Relaxed crystal structures

SrZnAsF (P4/nmm), relaxed in r2SCAN:
{"group": "P4/nmm", "origin": 2, "cell": {"a": 4.102, "c": 9.103}, "sites": [["Sr", "2c", 0.25, 0.25, 0.1533], ["Zn", "2b", 0.75, 0.25, 0.5], ["As", "2c", 0.25, 0.25, 0.6685], ["F", "2a", 0.75, 0.25, 0]]}

ThZnAsN (P4/nmm), relaxed in r2SCAN:
{"group": "P4/nmm", "origin": 2, "cell": {"a": 4.073, "c": 9.138}, "sites": [["Th", "2c", 0.25, 0.25, 0.1267], ["Zn", "2b", 0.75, 0.25, 0.5], ["As", "2c", 0.25, 0.25, 0.6698], ["N", "2a", 0.75, 0.25, 0]]}

BaZnAsF (P4/nmm), relaxed in r2SCAN:
{"group": "P4/nmm", "origin": 2, "cell": {"a": 4.236, "c": 9.555}, "sites": [["Ba", "2c", 0.25, 0.25, 0.1635], ["Zn", "2b", 0.75, 0.25, 0.5], ["As", "2c", 0.25, 0.25, 0.6545], ["F", "2a", 0.75, 0.25, 0]]}

NdZnAsO (P4/nmm), relaxed in r2SCAN:
{"group": "P4/nmm", "origin": 2, "cell": {"a": 4.037, "c": 9.038}, "sites": [["Nd", "2c", 0.25, 0.25, 0.1306], ["Zn", "2b", 0.75, 0.25, 0.5], ["As", "2c", 0.25, 0.25, 0.6729], ["O", "2a", 0.75, 0.25, 0]]}

Sr3Zn2Sc2As2O5 (I4/mmm), relaxed in r2SCAN:
{"group": "I4/mmm", "cell": {"a": 4.116, "c": 27.247}, "sites": [["Sr", "2b", 0, 0, 0.5], ["Sr", "4e", 0, 0, 0.3639], ["Sc", "4e", 0, 0, 0.0723], ["Zn", "4d", 0, 0.5, 0.25], ["As", "4e", 0, 0, 0.1943], ["O", "8g", 0, 0.5, 0.0812], ["O", "2a", 0, 0, 0]]}

NdZnSbO (P4/nmm), relaxed in r2SCAN:
{"group": "P4/nmm", "origin": 2, "cell": {"a": 4.17, "c": 9.567}, "sites": [["Nd", "2c", 0.25, 0.25, 0.117], ["Zn", "2b", 0.75, 0.25, 0.5], ["Sb", "2c", 0.25, 0.25, 0.6811], ["O", "2a", 0.75, 0.25, 0]]}

SrZnSbF (P4/nmm), relaxed in r2SCAN:
{"group": "P4/nmm", "origin": 2, "cell": {"a": 4.301, "c": 9.458}, "sites": [["Sr", "2c", 0.25, 0.25, 0.1379], ["Zn", "2b", 0.75, 0.25, 0.5], ["Sb", "2c", 0.25, 0.25, 0.6775], ["F", "2a", 0.75, 0.25, 0]]}

Sr2MgZnSb2F2 (P-4m2), relaxed in r2SCAN:
{"group": "P-4m2", "cell": {"a": 4.36, "c": 9.514}, "sites": [["Sr", "2g", 0, 0.5, 0.1335], ["Zn", "1c", 0.5, 0.5, 0.5], ["Mg", "1d", 0, 0, 0.5], ["Sb", "2g", 0, 0.5, 0.6829], ["F", "1a", 0, 0, 0], ["F", "1b", 0.5, 0.5, 0]]}

CaZnAsF (P4/nmm), relaxed in r2SCAN:
{"group": "P4/nmm", "origin": 2, "cell": {"a": 3.969, "c": 8.784}, "sites": [["Ca", "2c", 0.25, 0.25, 0.1437], ["Zn", "2b", 0.75, 0.25, 0.5], ["As", "2c", 0.25, 0.25, 0.6807], ["F", "2a", 0.75, 0.25, 0]]}

LaZnAsO (R-3m), relaxed in r2SCAN:
{"group": "R-3m", "cell": {"a": 4.105, "c": 32.06}, "sites": [["La", "6c", 0, 0, 0.3804], ["Zn", "6c", 0, 0, 0.1956], ["As", "6c", 0, 0, 0.1142], ["O", "6c", 0, 0, 0.3059]]}

LaZnAsO (P63mc), relaxed in r2SCAN:
{"group": "P6_3mc", "cell": {"a": 4.093, "c": 10.836}, "sites": [["Zn", "2a", 0, 0, 0], ["As", "2b", "1/3", "2/3", 0.064], ["La", "2b", "1/3", "2/3", 0.7634], ["O", "2a", 0, 0, 0.3126]]}

LaZnAsO (Cmcm), relaxed in r2SCAN:
{"group": "Cmcm", "cell": {"a": 4.058, "b": 12.194, "c": 5.901}, "sites": [["La", "4c", 0, 0.3963, 0.25], ["Zn", "4c", 0, 0.1112, 0.25], ["As", "4c", 0, 0.7078, 0.25], ["O", "4a", 0, 0, 0]]}
